Relaxed surfaces of W2TaMoTcO15 (P-1)

Miller indices refer to the conventional cell with roughly a = 5.3 Å, b = 5.2 Å, c = 21.6 Å, alpha = 85.5°, beta = 96.7°, gamma = 90.3°. A slab's termination, or an adsorbate's site, needn't be the most stable one. Unless it was free, the lattice is the bulk crystal's, which may come from another functional.

A (1-10) slab (10 Mo, 150 O, 10 Ta, 10 Tc and 20 W atoms), relaxed in r2SCAN with the first 48 atoms held:
200
Lattice="7.4184 0 0 -0.85 20.9223 0 0 0 35.5565" pbc="T T F"
O 5.444 11.219 15.492
O 7.051 3.211 15.594
O 3.79 2.714 15.674
O 6.799 14.174 15.681
O 6.853 8.925 16.167
O 2.443 20.386 16.174
O 6.601 19.888 16.254
O 0.79 11.881 16.356
O 5.467 6.654 16.62
Tc 5.608 10.012 16.642
Ta 3.438 7.166 16.693
Mo -0.17 6.7 16.781
O 4.096 9.042 16.756
O 6.035 16.576 16.804
O 3.258 5.127 16.928
O 2.911 16.074 16.981
O 1.64 7.448 17.063
O 1.702 2.894 17.285
O 0.154 5.083 17.4
O 3.904 12.945 17.423
O 6.929 1.287 17.547
W -0.085 3.011 17.606
W 3.591 3.493 17.556
O 5.394 3.562 17.636
O 4.465 20.082 17.921
O 3.78 1.435 18.01
W 6.268 20.151 18.001
W 2.525 20.633 17.95
O 5.955 10.699 18.133
O 2.286 18.561 18.157
O 0.739 20.75 18.272
O 0.8 16.196 18.493
O 6.948 7.57 18.575
O 6.601 18.517 18.628
O 3.824 7.068 18.752
O 5.763 14.602 18.8
Mo 2.611 16.944 18.775
Tc 4.251 13.632 18.914
Ta 6.421 16.478 18.863
O 4.392 16.99 18.936
O 1.651 11.763 19.201
O 3.258 3.756 19.302
O -0.002 3.258 19.382
O 3.006 14.719 19.389
O 6.919 0.008 19.883
O 3.06 9.47 19.876
O 2.808 20.433 19.963
O 4.415 12.425 20.064
O 3.459 5.732 7.194
O 0.198 5.276 7.307
O 5.552 9.754 7.832
O 2.565 19.073 8.485
O 6.997 7.532 8.647
O 6.613 18.693 8.57
Mo -0.019 5.45 8.949
Ta 3.602 5.683 8.901
Tc 5.686 8.608 9.041
O 5.576 5.312 9.076
O 3.399 3.647 9.192
O 4.206 7.641 9.155
O 1.731 5.937 9.431
O 0.208 3.592 9.472
O 4.325 11.65 9.589
O 1.852 1.602 9.797
O 7.048 0.156 9.856
O 3.911 0.266 10.121
O 5.53 2.256 10.052
W 2.7 19.373 10.139
W 0.095 1.912 10.203
W 3.72 2.186 10.177
W 6.434 19.141 10.185
O 4.57 18.968 10.367
O 5.986 9.394 10.496
O 2.418 17.388 10.636
O 0.874 19.548 10.572
O 5.913 13.664 10.801
O 0.929 15.166 10.811
Tc 4.481 12.61 10.944
O 3.106 13.703 11.048
O 4.508 15.809 11.031
O 6.694 17.404 10.963
O 7.106 6.239 11.073
O 3.882 5.796 11.295
Mo 2.671 15.773 11.284
Ta 6.507 15.572 11.355
O 1.856 10.558 11.59
O 3.427 2.634 11.832
O 0.186 2.104 11.925
O 4.586 11.666 12.315
O 3.23 8.283 12.387
O 6.239 19.828 12.417
O 2.875 19.389 12.463
Ta -0.178 6.487 12.832
O 0.449 8.417 12.849
Tc 1.956 9.374 12.781
O 1.819 6.082 12.939
Mo 3.636 6.102 12.978
O 2.501 15.927 12.976
O 6.613 15.496 13.116
O 7.041 4.491 13.204
O 5.412 6.814 13.253
O 5.495 2.303 13.55
O 3.923 4.462 13.672
O 0.292 12.419 13.702
O 3.299 0.747 13.833
W 3.72 2.493 13.93
W -0.041 2.88 13.892
O 1.764 2.96 13.896
O 0.814 19.531 14.206
W 2.64 19.641 14.179
W 6.33 20.047 14.151
O 0.128 0.875 14.265
O 2.254 10.105 14.262
O 6.067 17.958 14.438
O 4.522 20.131 14.509
O 4.573 15.639 14.76
O 2.931 17.945 14.822
O 3.343 7.003 14.888
O 0.152 6.528 15.056
O 2.122 14.085 15.07
O 0.74 16.365 15.102
Mo 6.335 16.357 15.092
Tc 0.634 13.089 15.203
Ta 2.753 16.011 15.196
Ta 7.106 7.633 20.36
Tc 1.806 10.555 20.353
O 1.701 7.279 20.454
Mo 3.524 7.287 20.464
O 0.319 9.559 20.487
O 2.289 17.116 20.501
O 6.928 5.699 20.735
O 6.516 16.641 20.668
O 5.286 8.005 20.797
O 5.337 3.513 21.048
O 3.792 5.686 21.118
O 3.162 1.847 21.292
O 0.187 13.539 21.294
W 3.529 3.597 21.406
W 7.219 4.003 21.378
O 1.627 4.113 21.351
W 6.989 0.229 21.627
O -0.009 1.974 21.723
O 0.677 20.684 21.66
W 2.482 20.764 21.664
O 2.148 11.225 21.855
O 5.936 19.182 21.885
O 5.214 0.419 22.006
O 4.447 16.83 22.304
O 3.246 8.148 22.441
O 2.818 19.153 22.352
O -0.06 7.717 22.581
Mo 6.223 17.542 22.578
O 0.622 17.562 22.617
O 1.991 15.227 22.708
Ta 2.619 17.157 22.725
Tc 0.484 14.27 22.776
O 3.62 3.816 23.14
O 6.984 4.255 23.093
O 5.273 11.978 23.241
O 6.629 15.361 23.169
O 3.104 0.618 23.632
O 7.282 0.088 23.725
O 0.585 13.086 23.966
Ta 3.352 8.072 24.202
Mo -0.231 7.871 24.273
O 5.977 17.848 24.262
O 5.351 7.835 24.525
O 6.753 9.941 24.509
O 2.753 17.405 24.484
O 3.165 6.24 24.594
Tc 5.379 11.034 24.612
O 1.512 8.478 24.745
O 3.946 9.98 24.755
O 0.023 6.256 24.921
O 1.566 4.096 24.984
O 3.873 14.25 25.061
O 5.289 4.676 25.19
W 6.989 0.536 25.379
W 3.195 0.81 25.353
O 6.798 2.456 25.436
W 7.159 4.272 25.418
W 3.425 4.503 25.372
O 5.179 0.465 25.505
O 3.661 2.565 25.7
O 1.439 1.119 25.76
O 5.534 11.994 25.967
O 0.709 17.707 26.125
O 2.232 20.052 26.084
O 5.653 16.003 26.401
O 6.46 19.997 26.364
Tc 4.173 15.037 26.515
O 4.283 18.332 26.48
Mo 2.46 18.194 26.607
Ta 6.257 17.961 26.656
O 2.862 16.112 26.909
O 3.246 4.951 26.987
O -0.124 4.571 27.072
O 4.307 13.89 27.724
O 2.242 18.368 28.249
O 6.4 17.912 28.362
